Relaxed structures from a DFT study of the fcc Cu(111) / 15 atomic planes of N-terminated rock-salt TiN(111) / fcc Cu(111) junction

They can include metastable forms and reference structures, such as a clean host or a free molecule. Learned potentials proposed many of the starting structures, and made any amorphous part.

The stack (Cu129N72Ti63), relaxed in r2SCAN under constraints:
264
Lattice="9.0703 0 0 -4.5351 7.8551 0 0 0 50" pbc="T T F"
Cu 0.073 0.074 6.5
Cu 6.702 0.678 6.5
Cu 4.26 1.282 6.5
Cu 1.818 1.887 6.5
Cu -0.624 2.491 6.5
Cu 6.004 3.095 6.5
Cu 3.562 3.699 6.5
Cu 1.12 4.304 6.5
Cu -1.322 4.908 6.5
Cu 5.306 5.512 6.5
Cu 2.864 6.116 6.5
Cu 0.422 6.721 6.5
Cu -2.02 7.325 6.5
Cu 5.306 0.275 8.572
Cu 2.864 0.88 8.572
Cu 0.422 1.484 8.572
Cu 7.05 2.088 8.572
Cu 4.608 2.692 8.572
Cu 2.166 3.297 8.572
Cu -0.276 3.901 8.572
Cu 6.353 4.505 8.572
Cu 3.911 5.109 8.572
Cu 1.469 5.713 8.572
Cu -0.973 6.318 8.572
Cu -3.415 6.922 8.572
Cu 3.213 7.526 8.572
Cu 1.457 0.479 10.636
Cu 8.084 1.071 10.633
Cu 5.64 1.674 10.632
Cu 3.203 2.297 10.634
Cu 0.759 2.892 10.633
Cu -1.674 3.487 10.623
Cu 4.96 4.1 10.633
Cu 2.51 4.711 10.625
Cu 0.062 5.307 10.631
Cu -2.374 5.918 10.638
Cu 4.255 6.516 10.635
Cu 1.805 7.114 10.633
Cu -0.646 7.727 10.627
Cu 0.057 0.071 12.711
Cu 6.661 0.672 12.708
Cu 4.212 1.308 12.705
Cu 1.82 1.908 12.711
Cu -0.638 2.463 12.712
Cu 5.988 3.053 12.693
Cu 3.587 3.723 12.7
Cu 1.125 4.315 12.692
Cu -1.347 4.876 12.695
Cu 5.304 5.502 12.716
Cu 2.859 6.13 12.714
Cu 0.372 6.735 12.692
Cu -2.059 7.345 12.732
Cu 5.207 0.374 14.714
Cu 2.28 3.333 14.702
Cu -0.23 3.869 14.693
Cu 6.246 4.361 14.716
Cu 1.411 5.801 14.696
Cu -1.075 6.246 14.701
Cu 2.873 0.881 14.84
Cu 0.513 1.475 14.762
Cu 7.044 2.091 14.789
Cu 3.86 5.15 14.788
Cu -3.486 6.858 14.807
Cu 3.157 7.62 14.781
N 1.483 0.938 16.462
N 4.472 0.93 16.456
N 7.508 0.956 16.461
N 2.98 3.573 16.489
N 6.016 3.556 16.478
N 4.482 6.176 16.456
N -0.05 3.556 16.563
N -1.562 6.185 16.55
N 1.471 6.181 16.562
Ti 9.024 0.075 17.413
Ti 1.471 2.703 17.45
Ti 4.495 2.688 17.384
Ti -0.046 5.308 17.431
Ti 2.981 0.072 17.51
Ti 5.984 0.071 17.457
Ti 7.511 2.689 17.499
Ti -3.057 5.295 17.451
Ti 2.978 5.305 17.489
N -0.043 1.805 18.778
N 2.981 1.818 18.771
N 5.994 1.816 18.769
N -1.564 4.434 18.793
N 1.469 4.431 18.794
N 4.491 4.431 18.771
N -3.081 7.053 18.777
N -0.047 7.057 18.792
N 2.984 7.062 18.777
Ti 1.45 0.944 19.989
Ti 7.516 0.93 19.988
Ti 4.495 0.959 19.99
Ti 2.986 3.543 19.987
Ti -0.043 3.566 19.994
Ti 5.982 3.559 19.988
Ti -1.557 6.175 19.996
Ti 1.457 6.182 19.993
Ti 4.498 6.192 19.986
N 2.975 0.07 21.192
N 5.999 0.07 21.192
N 9.022 0.069 21.192
N 1.464 2.689 21.192
N 4.488 2.689 21.195
N 7.511 2.688 21.191
N -0.047 5.306 21.194
N 2.976 5.307 21.189
N 5.998 5.305 21.192
Ti -0.044 1.808 22.398
Ti 2.977 1.818 22.393
Ti 5.995 1.815 22.394
Ti -1.558 4.438 22.398
Ti 1.46 4.433 22.397
Ti 4.487 4.43 22.394
Ti -0.045 7.048 22.397
Ti -3.078 7.052 22.399
Ti 2.979 7.057 22.398
N 1.464 0.943 23.621
N 4.486 0.943 23.621
N 7.51 0.944 23.62
N -0.049 3.56 23.619
N 2.976 3.56 23.62
N 5.998 3.561 23.619
N -1.561 6.18 23.62
N 1.463 6.179 23.62
N 4.487 6.179 23.621
Ti 2.975 0.068 24.825
Ti 5.999 0.069 24.832
Ti 9.019 0.07 24.834
Ti 1.461 2.691 24.83
Ti 4.488 2.689 24.838
Ti 7.51 2.689 24.829
Ti -0.049 5.306 24.837
Ti 2.974 5.307 24.825
Ti 5.998 5.305 24.832
N -0.049 1.815 26.041
N 2.973 1.815 26.04
N 5.998 1.815 26.041
N -1.561 4.434 26.041
N 1.463 4.434 26.043
N 4.485 4.435 26.041
N -3.072 7.053 26.04
N -0.049 7.053 26.041
N 2.975 7.052 26.042
Ti 1.464 0.945 27.267
Ti 4.484 0.944 27.263
Ti 7.504 0.947 27.263
Ti -0.053 3.558 27.262
Ti 2.973 3.564 27.264
Ti 6 3.562 27.259
Ti -1.561 6.181 27.264
Ti 1.463 6.181 27.263
Ti 4.486 6.177 27.263
N 2.975 0.069 28.464
N 5.998 0.069 28.47
N 9.017 0.069 28.466
N 1.46 2.692 28.468
N 4.487 2.689 28.47
N 7.508 2.689 28.473
N -0.049 5.305 28.471
N 2.971 5.307 28.47
N 5.996 5.304 28.469
Ti -0.048 1.816 29.672
Ti 2.966 1.809 29.665
Ti 6.002 1.812 29.682
Ti -1.568 4.433 29.679
Ti 1.461 4.429 29.676
Ti 4.482 4.434 29.675
Ti 2.977 7.049 29.674
Ti -3.069 7.053 29.66
Ti -0.052 7.06 29.671
N 1.461 0.941 30.884
N 4.486 0.949 30.885
N 7.503 0.949 30.888
N -0.062 3.549 30.885
N 2.976 3.554 30.877
N 6.001 3.556 30.89
N -1.567 6.174 30.881
N 1.457 6.182 30.871
N 4.492 6.177 30.878
Ti 2.966 0.062 32.16
Ti 5.993 0.057 32.223
Ti 9.023 0.07 32.163
Ti 1.468 2.683 32.197
Ti 4.472 2.685 32.192
Ti 7.513 2.683 32.236
Ti -0.056 5.305 32.21
Ti 2.966 5.309 32.222
Ti 5.983 5.319 32.193
N 1.454 4.428 33.099
N 4.489 4.439 33.148
N -0.065 7.056 33.135
N 2.981 7.053 33.12
N -0.048 1.788 33.203
N 2.971 1.811 33.202
N 5.977 1.818 33.223
N -1.569 4.427 33.192
N -3.062 7.059 33.227
Cu 4.434 1.697 34.847
Cu 6.243 3.503 34.81
Cu 0.257 0.494 34.905
Cu 6.811 1.085 34.923
Cu -0.372 2.811 34.923
Cu 5.519 5.972 34.917
Cu -1.853 7.693 34.917
Cu 2.092 2.275 34.955
Cu 3.836 4.181 34.959
Cu 1.364 4.663 34.988
Cu -1.104 5.213 34.957
Cu 3.018 6.578 34.981
Cu 0.533 7.078 34.974
Cu 4.825 3.072 36.95
Cu 7.937 0.096 36.983
Cu 5.49 0.655 36.979
Cu 3.086 1.247 36.974
Cu 0.648 1.88 36.987
Cu 7.249 2.49 36.964
Cu 2.399 3.684 36.997
Cu -0.068 4.271 36.994
Cu -2.544 4.884 36.963
Cu 4.104 5.528 36.993
Cu 1.655 6.103 37
Cu -0.803 6.677 36.994
Cu -3.232 7.326 36.984
Cu 5.85 2.069 39.047
Cu 4.105 0.248 39.058
Cu 1.667 0.862 39.055
Cu -0.777 1.476 39.054
Cu 3.417 2.667 39.052
Cu 0.973 3.28 39.063
Cu -1.482 3.885 39.052
Cu 5.145 4.484 39.05
Cu 2.709 5.093 39.064
Cu 0.263 5.691 39.064
Cu -2.187 6.295 39.054
Cu 4.447 6.912 39.06
Cu 2.011 7.511 39.059
Cu 0.259 0.449 41.118
Cu 6.888 1.054 41.118
Cu 4.446 1.658 41.118
Cu 2.004 2.262 41.118
Cu -0.438 2.866 41.118
Cu 6.19 3.47 41.118
Cu 3.748 4.075 41.118
Cu 1.306 4.679 41.118
Cu -1.136 5.283 41.118
Cu 5.492 5.887 41.118
Cu 3.05 6.492 41.118
Cu 0.608 7.096 41.118
Cu -1.834 7.7 41.118
Cu 7.934 0.046 43.19
Cu 5.492 0.651 43.19
Cu 3.05 1.255 43.19
Cu 0.608 1.859 43.19
Cu 7.236 2.463 43.19
Cu 4.794 3.068 43.19
Cu 2.352 3.672 43.19
Cu -0.09 4.276 43.19
Cu -2.532 4.88 43.19
Cu 4.097 5.485 43.19
Cu 1.655 6.089 43.19
Cu -0.787 6.693 43.19
Cu -3.229 7.297 43.19

The stack (Cu128N72Ti63), relaxed in r2SCAN under constraints:
263
Lattice="9.0703 0 0 -4.5351 7.8551 0 0 0 50" pbc="T T F"
Cu 4.822 0.117 6.5
Cu 2.38 0.721 6.5
Cu -0.062 1.326 6.5
Cu 6.566 1.93 6.5
Cu 4.124 2.534 6.5
Cu 1.682 3.138 6.5
Cu -0.76 3.742 6.5
Cu 5.868 4.347 6.5
Cu 3.426 4.951 6.5
Cu 0.984 5.555 6.5
Cu -1.458 6.159 6.5
Cu -3.9 6.764 6.5
Cu 2.728 7.368 6.5
Cu 0.984 0.318 8.572
Cu 7.612 0.923 8.572
Cu 5.17 1.527 8.572
Cu 2.728 2.131 8.572
Cu 0.286 2.735 8.572
Cu 6.915 3.34 8.572
Cu 4.473 3.944 8.572
Cu 2.031 4.548 8.572
Cu -0.411 5.152 8.572
Cu -2.853 5.757 8.572
Cu 3.775 6.361 8.572
Cu 1.333 6.965 8.572
Cu -1.109 7.569 8.572
Cu 6.201 0.515 10.626
Cu 3.768 1.124 10.636
Cu 1.325 1.717 10.634
Cu -1.12 2.32 10.633
Cu 5.511 2.941 10.634
Cu 3.068 3.536 10.636
Cu 0.636 4.13 10.625
Cu -1.8 4.743 10.633
Cu 4.821 5.356 10.624
Cu 2.374 5.951 10.632
Cu -0.063 6.56 10.636
Cu -2.503 7.161 10.635
Cu 4.118 7.76 10.634
Cu 4.794 0.124 12.725
Cu 2.374 0.715 12.711
Cu -0.094 1.319 12.709
Cu 6.523 1.949 12.703
Cu 4.128 2.548 12.714
Cu 1.674 3.105 12.722
Cu -0.771 3.695 12.7
Cu 5.9 4.364 12.697
Cu 3.446 4.956 12.694
Cu 0.974 5.516 12.695
Cu -1.45 6.14 12.713
Cu -3.89 6.774 12.714
Cu 2.694 7.377 12.693
Cu 7.52 1.017 14.708
Cu 4.616 3.956 14.71
Cu 2.109 4.509 14.698
Cu -0.483 5.014 14.716
Cu 3.746 6.437 14.695
Cu 1.257 6.886 14.7
Cu 0.937 0.409 14.774
Cu 5.173 1.5 14.819
Cu 2.821 2.114 14.784
Cu 0.283 2.742 14.814
Cu -2.88 5.776 14.791
Cu -1.171 7.492 14.796
N 3.874 1.544 16.458
N 6.869 1.54 16.472
N 0.834 1.564 16.463
N -0.656 4.159 16.469
N 5.374 4.181 16.484
N -2.193 6.778 16.46
N 2.346 4.161 16.558
N 0.835 6.79 16.558
N 3.868 6.785 16.564
Ti 2.349 0.677 17.412
Ti 6.888 3.296 17.385
Ti 2.351 5.912 17.431
Ti 5.376 0.677 17.505
Ti 8.38 0.675 17.454
Ti 0.837 3.295 17.508
Ti 3.868 3.31 17.453
Ti -0.662 5.898 17.456
Ti 5.375 5.911 17.498
N -0.679 2.422 18.772
N 2.355 2.411 18.78
N 5.376 2.425 18.773
N -2.182 5.035 18.773
N 0.834 5.038 18.795
N 3.865 5.036 18.796
N -3.689 7.667 18.78
N -0.685 7.659 18.779
N 2.35 7.663 18.795
Ti 0.843 1.534 19.991
Ti 3.846 1.55 19.991
Ti 6.894 1.566 19.991
Ti 5.385 4.149 19.991
Ti -0.693 4.164 19.992
Ti 2.354 4.173 19.998
Ti -2.175 6.797 19.991
Ti 0.841 6.778 19.997
Ti 3.853 6.787 19.997
N 2.35 0.675 21.195
N 5.372 0.675 21.195
N 8.397 0.675 21.196
N 0.839 3.293 21.196
N 3.862 3.294 21.196
N 6.885 3.293 21.199
N -0.674 5.911 21.196
N 2.35 5.912 21.198
N 5.374 5.912 21.194
Ti -0.679 2.42 22.398
Ti 2.355 2.412 22.403
Ti 5.376 2.424 22.398
Ti -2.184 5.034 22.398
Ti 0.84 5.045 22.402
Ti 3.857 5.038 22.402
Ti -3.693 7.664 22.404
Ti -0.682 7.657 22.404
Ti 2.353 7.652 22.402
N 0.837 1.549 23.625
N 3.862 1.549 23.626
N 6.885 1.549 23.626
N -0.674 4.167 23.625
N 2.349 4.167 23.624
N 5.374 4.165 23.626
N -2.185 6.785 23.626
N 0.838 6.785 23.625
N 3.861 6.785 23.625
Ti 2.348 0.677 24.843
Ti 5.372 0.675 24.827
Ti 8.398 0.675 24.836
Ti 0.839 3.293 24.829
Ti 3.86 3.296 24.836
Ti 6.886 3.296 24.846
Ti -0.674 5.913 24.836
Ti 2.35 5.912 24.846
Ti 5.373 5.914 24.827
N -0.674 2.422 26.047
N 2.35 2.421 26.047
N 5.373 2.421 26.047
N -2.186 5.04 26.047
N 0.838 5.041 26.047
N 3.862 5.041 26.048
N -3.697 7.659 26.048
N -0.673 7.659 26.047
N 2.349 7.66 26.047
Ti 6.882 1.546 27.274
Ti 0.833 1.559 27.269
Ti 3.867 1.55 27.275
Ti -0.666 4.169 27.268
Ti 2.345 4.162 27.269
Ti 5.37 4.174 27.271
Ti -2.187 6.781 27.27
Ti 0.837 6.792 27.274
Ti 3.866 6.788 27.27
N 2.349 0.678 28.477
N 5.373 0.677 28.474
N 8.396 0.677 28.477
N 0.838 3.296 28.478
N 3.861 3.296 28.476
N 6.886 3.296 28.477
N -0.673 5.914 28.476
N 2.349 5.913 28.479
N 5.372 5.914 28.474
Ti -0.659 2.42 29.682
Ti 2.345 2.437 29.681
Ti 5.364 2.404 29.681
Ti -2.188 5.048 29.675
Ti 0.827 5.029 29.683
Ti 3.87 5.039 29.676
Ti -3.702 7.653 29.675
Ti -0.655 7.662 29.68
Ti 2.338 7.677 29.682
N 3.867 1.549 30.901
N 6.882 1.547 30.9
N 0.833 1.56 30.892
N -0.663 4.166 30.893
N 2.342 4.159 30.893
N 5.373 4.163 30.878
N -2.181 6.787 30.877
N 0.835 6.79 30.9
N 3.857 6.79 30.877
Ti 2.351 0.676 32.165
Ti 8.391 0.661 32.221
Ti 3.878 3.295 32.217
Ti 6.882 3.294 32.165
Ti -0.686 5.928 32.217
Ti 2.348 5.915 32.178
Ti 5.372 5.914 32.242
Ti 5.369 0.675 32.288
Ti 0.839 3.293 32.261
N -2.182 5.036 33.117
N 3.855 5.041 33.108
N -3.693 7.665 33.114
N -0.687 2.427 33.214
N 2.355 2.407 33.21
N 5.39 2.431 33.206
N 0.845 5.047 33.213
N 2.349 7.647 33.185
N -0.692 7.666 33.203
Cu 7.052 2.464 34.845
Cu 2.88 1.229 34.864
Cu 0.337 1.853 34.895
Cu 2.224 3.559 34.9
Cu -0.204 4.327 34.871
Cu 1.509 6.04 34.887
Cu 7.618 0.008 34.966
Cu 4.71 2.957 34.963
Cu -2.627 4.94 34.972
Cu 3.954 5.388 34.978
Cu -0.883 6.813 34.956
Cu -3.477 7.316 34.976
Cu -1.636 3.841 36.945
Cu 3.928 0.271 36.975
Cu 1.484 0.863 36.953
Cu 8.099 1.419 36.96
Cu 5.705 2.017 36.968
Cu 3.254 2.649 36.964
Cu 0.785 3.253 36.962
Cu 5.002 4.446 36.981
Cu 2.516 5.048 36.96
Cu 0.073 5.68 36.959
Cu -2.349 6.306 36.978
Cu 4.25 6.867 36.98
Cu 1.793 7.458 36.976
Cu 0.087 0.43 39.038
Cu 6.714 1.025 39.039
Cu 4.276 1.646 39.04
Cu 1.83 2.25 39.039
Cu -0.612 2.843 39.037
Cu 6.025 3.45 39.047
Cu 3.573 4.061 39.04
Cu 1.124 4.66 39.039
Cu -1.317 5.26 39.037
Cu 5.317 5.87 39.042
Cu 2.869 6.465 39.049
Cu 0.42 7.077 39.04
Cu -2.016 7.691 39.049
Cu 7.75 0.021 41.102
Cu 5.308 0.625 41.102
Cu 2.866 1.23 41.102
Cu 0.424 1.834 41.102
Cu 7.052 2.438 41.102
Cu 4.61 3.042 41.102
Cu 2.168 3.646 41.102
Cu -0.274 4.251 41.102
Cu -2.716 4.855 41.102
Cu 3.912 5.459 41.102
Cu 1.47 6.063 41.102
Cu -0.972 6.668 41.102
Cu -3.414 7.272 41.102
Cu 3.912 0.222 43.174
Cu 1.47 0.827 43.174
Cu 8.099 1.431 43.174
Cu 5.657 2.035 43.174
Cu 3.215 2.639 43.174
Cu 0.773 3.244 43.174
Cu -1.669 3.848 43.174
Cu 4.959 4.452 43.174
Cu 2.517 5.056 43.174
Cu 0.075 5.661 43.174
Cu -2.367 6.265 43.174
Cu 4.261 6.869 43.174
Cu 1.819 7.473 43.174

The stack (Cu128N72Ti63), relaxed in r2SCAN under constraints:
263
Lattice="9.0703 0 0 -4.5351 7.8551 0 0 0 50" pbc="T T F"
Cu 5.233 0.201 6.5
Cu 2.791 0.806 6.5
Cu 0.349 1.41 6.5
Cu 6.977 2.014 6.5
Cu 4.535 2.618 6.5
Cu 2.093 3.223 6.5
Cu -0.349 3.827 6.5
Cu 6.279 4.431 6.5
Cu 3.837 5.035 6.5
Cu 1.395 5.64 6.5
Cu -1.047 6.244 6.5
Cu -3.489 6.848 6.5
Cu 3.14 7.452 6.5
Cu 1.395 0.403 8.572
Cu 8.024 1.007 8.572
Cu 5.582 1.611 8.572
Cu 3.14 2.216 8.572
Cu 0.698 2.82 8.572
Cu -1.744 3.424 8.572
Cu 4.884 4.028 8.572
Cu 2.442 4.632 8.572
Cu 0 5.237 8.572
Cu -2.442 5.841 8.572
Cu 4.186 6.445 8.572
Cu 1.744 7.049 8.572
Cu -0.698 7.654 8.572
Cu 6.636 0.591 10.634
Cu 4.187 1.186 10.623
Cu 1.733 1.805 10.627
Cu -0.702 2.427 10.624
Cu 5.92 3.013 10.617
Cu 3.465 3.607 10.633
Cu -1.409 4.843 10.632
Cu 5.205 5.429 10.621
Cu -2.104 7.244 10.625
Cu 4.527 7.849 10.627
Cu 1.031 4.231 10.651
Cu 2.778 6.027 10.652
Cu 0.35 6.639 10.651
Cu 5.285 0.21 12.728
Cu 2.789 0.815 12.686
Cu 0.305 1.411 12.688
Cu 6.969 2.03 12.675
Cu 4.526 2.588 12.673
Cu 2.028 3.213 12.729
Cu -0.414 3.873 12.725
Cu 6.238 4.419 12.67
Cu 3.8 4.959 12.727
Cu -1.042 6.277 12.724
Cu -3.497 6.813 12.685
Cu 3.152 7.41 12.731
Cu 1.384 5.635 12.785
Cu 5.893 3.017 14.646
Cu 1.368 0.388 14.668
Cu 7.894 1.012 14.702
Cu 3.168 2.29 14.698
Cu 0.471 2.835 14.719
Cu -2.405 5.726 14.691
Cu 4.254 6.246 14.715
Cu -0.608 7.804 14.709
Cu -0.023 5.317 14.849
Cu 2.366 4.567 14.867
Cu 1.809 7.024 14.864
N 1.328 5.616 16.447
N 4.352 0.374 16.525
N 7.357 0.367 16.462
N -0.182 2.996 16.518
N 2.841 3.017 16.469
N 5.862 2.995 16.519
N -1.679 5.603 16.477
N 4.345 5.614 16.522
N 1.326 0.378 16.561
Ti -0.193 1.246 17.431
Ti 2.841 1.256 17.424
Ti 5.851 1.255 17.428
Ti -1.694 3.853 17.427
Ti 4.364 3.876 17.431
Ti -3.203 6.48 17.421
Ti 1.329 3.858 17.452
Ti -0.196 6.487 17.459
Ti 2.843 6.494 17.46
N 1.33 2.128 18.778
N 4.347 2.124 18.771
N 7.374 2.119 18.77
N -0.183 4.743 18.77
N 2.835 4.741 18.771
N 5.864 4.743 18.772
N -1.695 7.355 18.78
N 1.329 7.357 18.771
N 4.344 7.359 18.779
Ti 1.326 0.377 19.981
Ti 4.354 0.376 19.986
Ti 7.367 0.381 19.985
Ti -0.186 2.998 19.987
Ti 2.843 2.999 19.983
Ti 5.863 2.994 19.986
Ti -1.698 5.607 19.982
Ti 1.326 5.614 19.989
Ti 4.347 5.614 19.987
N -0.185 1.249 21.184
N 2.836 1.25 21.183
N 5.86 1.25 21.186
N -1.698 3.869 21.186
N 1.326 3.867 21.185
N 4.349 3.868 21.185
N -3.208 6.487 21.184
N -0.188 6.486 21.185
N 2.838 6.487 21.185
Ti 1.325 2.124 22.39
Ti 4.349 2.122 22.386
Ti 7.372 2.123 22.384
Ti -0.186 4.741 22.389
Ti 2.835 4.74 22.39
Ti 5.859 4.74 22.386
Ti -1.699 7.359 22.391
Ti 1.328 7.359 22.389
Ti 4.348 7.36 22.39
N 1.325 0.376 23.613
N 4.349 0.376 23.613
N 7.371 0.377 23.615
N -0.188 2.993 23.614
N 2.838 2.994 23.614
N 5.861 2.994 23.614
N -1.699 5.612 23.613
N 1.324 5.613 23.614
N 4.349 5.613 23.613
Ti -0.184 1.246 24.824
Ti 2.834 1.247 24.827
Ti 5.856 1.247 24.826
Ti -1.698 3.869 24.826
Ti 1.325 3.867 24.825
Ti 4.346 3.868 24.826
Ti -3.209 6.485 24.827
Ti -0.189 6.485 24.827
Ti 2.836 6.482 24.825
N 1.323 2.121 26.035
N 4.348 2.12 26.035
N 7.371 2.12 26.033
N -0.187 4.738 26.036
N 2.835 4.738 26.037
N 5.858 4.737 26.035
N -1.699 7.357 26.035
N 1.325 7.356 26.035
N 4.346 7.357 26.035
Ti 1.326 0.372 27.254
Ti 4.346 0.371 27.254
Ti 7.37 0.373 27.26
Ti -0.189 2.992 27.258
Ti 2.836 2.99 27.256
Ti 5.858 2.992 27.258
Ti -1.703 5.611 27.253
Ti 1.321 5.609 27.256
Ti 4.348 5.612 27.256
N -0.186 1.245 28.46
N 2.834 1.245 28.466
N 5.855 1.245 28.459
N -1.701 3.867 28.461
N 1.326 3.866 28.463
N 4.344 3.866 28.464
N -3.211 6.482 28.467
N -0.19 6.483 28.466
N 2.835 6.479 28.463
Ti 1.316 2.121 29.667
Ti 4.348 2.115 29.666
Ti 7.367 2.117 29.653
Ti -0.19 4.736 29.669
Ti 2.834 4.739 29.673
Ti 5.859 4.733 29.671
Ti -1.703 7.355 29.68
Ti 1.327 7.36 29.667
Ti 4.345 7.356 29.666
N 1.329 0.369 30.882
N 4.342 0.364 30.882
N 7.367 0.373 30.876
N -0.193 2.99 30.873
N 2.836 2.984 30.868
N 5.86 2.992 30.875
N -1.706 5.616 30.884
N 1.314 5.613 30.873
N 4.353 5.618 30.875
Ti -0.201 1.242 32.148
Ti 2.831 1.255 32.215
Ti 5.861 1.256 32.155
Ti -1.692 3.849 32.164
Ti 1.324 3.857 32.213
Ti 4.35 3.865 32.21
Ti -3.225 6.478 32.224
Ti -0.181 6.478 32.21
Ti 2.826 6.486 32.202
N 1.314 2.11 33.143
N 4.362 2.113 33.138
N 2.835 4.739 33.088
N 7.366 2.111 33.24
N -0.203 4.719 33.15
N 5.865 4.737 33.166
N -1.697 7.352 33.233
N 1.315 7.361 33.183
N 4.336 7.38 33.173
Cu -2.021 5.876 34.841
Cu -0.209 7.609 34.846
Cu 1.943 0.427 34.885
Cu -0.576 1.023 34.873
Cu 6.085 1.632 34.896
Cu -1.293 3.406 34.888
Cu 4.6 6.545 34.944
Cu 3.715 2.237 34.961
Cu 1.218 2.768 34.969
Cu 5.353 4.124 34.961
Cu 2.893 4.649 34.988
Cu 0.41 5.149 34.952
Cu 2.147 7.041 34.957
Cu -1.615 7.253 36.947
Cu 0.486 0.046 36.963
Cu 7.109 0.609 36.971
Cu 4.679 1.183 36.962
Cu 2.242 1.819 36.985
Cu -0.239 2.433 36.967
Cu 6.381 3.025 36.973
Cu 3.96 3.635 36.995
Cu 1.504 4.228 36.994
Cu -0.972 4.833 36.96
Cu 5.687 5.477 36.978
Cu 3.257 6.06 36.992
Cu 0.805 6.625 36.977
Cu 5.699 0.201 39.047
Cu 3.258 0.808 39.044
Cu 0.811 1.424 39.048
Cu 7.437 2.02 39.044
Cu 0.104 3.835 39.048
Cu -2.337 4.437 39.048
Cu -0.59 6.247 39.042
Cu -3.026 6.862 39.042
Cu 3.607 7.463 39.05
Cu 4.996 2.616 39.051
Cu 2.554 3.229 39.06
Cu 4.299 5.042 39.059
Cu 1.858 5.645 39.058
Cu 1.849 0.403 41.111
Cu 8.477 1.007 41.111
Cu 6.035 1.612 41.111
Cu 3.593 2.216 41.111
Cu 1.151 2.82 41.111
Cu -1.291 3.424 41.111
Cu 5.338 4.029 41.111
Cu 2.896 4.633 41.111
Cu 0.454 5.237 41.111
Cu -1.988 5.841 41.111
Cu 4.64 6.445 41.111
Cu 2.198 7.05 41.111
Cu -0.244 7.654 41.111
Cu 0.454 0 43.182
Cu 7.082 0.605 43.182
Cu 4.64 1.209 43.182
Cu 2.198 1.813 43.182
Cu -0.244 2.417 43.182
Cu 6.384 3.021 43.182
Cu 3.942 3.626 43.182
Cu 1.5 4.23 43.182
Cu -0.942 4.834 43.182
Cu 5.686 5.438 43.182
Cu 3.244 6.043 43.182
Cu 0.802 6.647 43.182
Cu -1.64 7.251 43.182
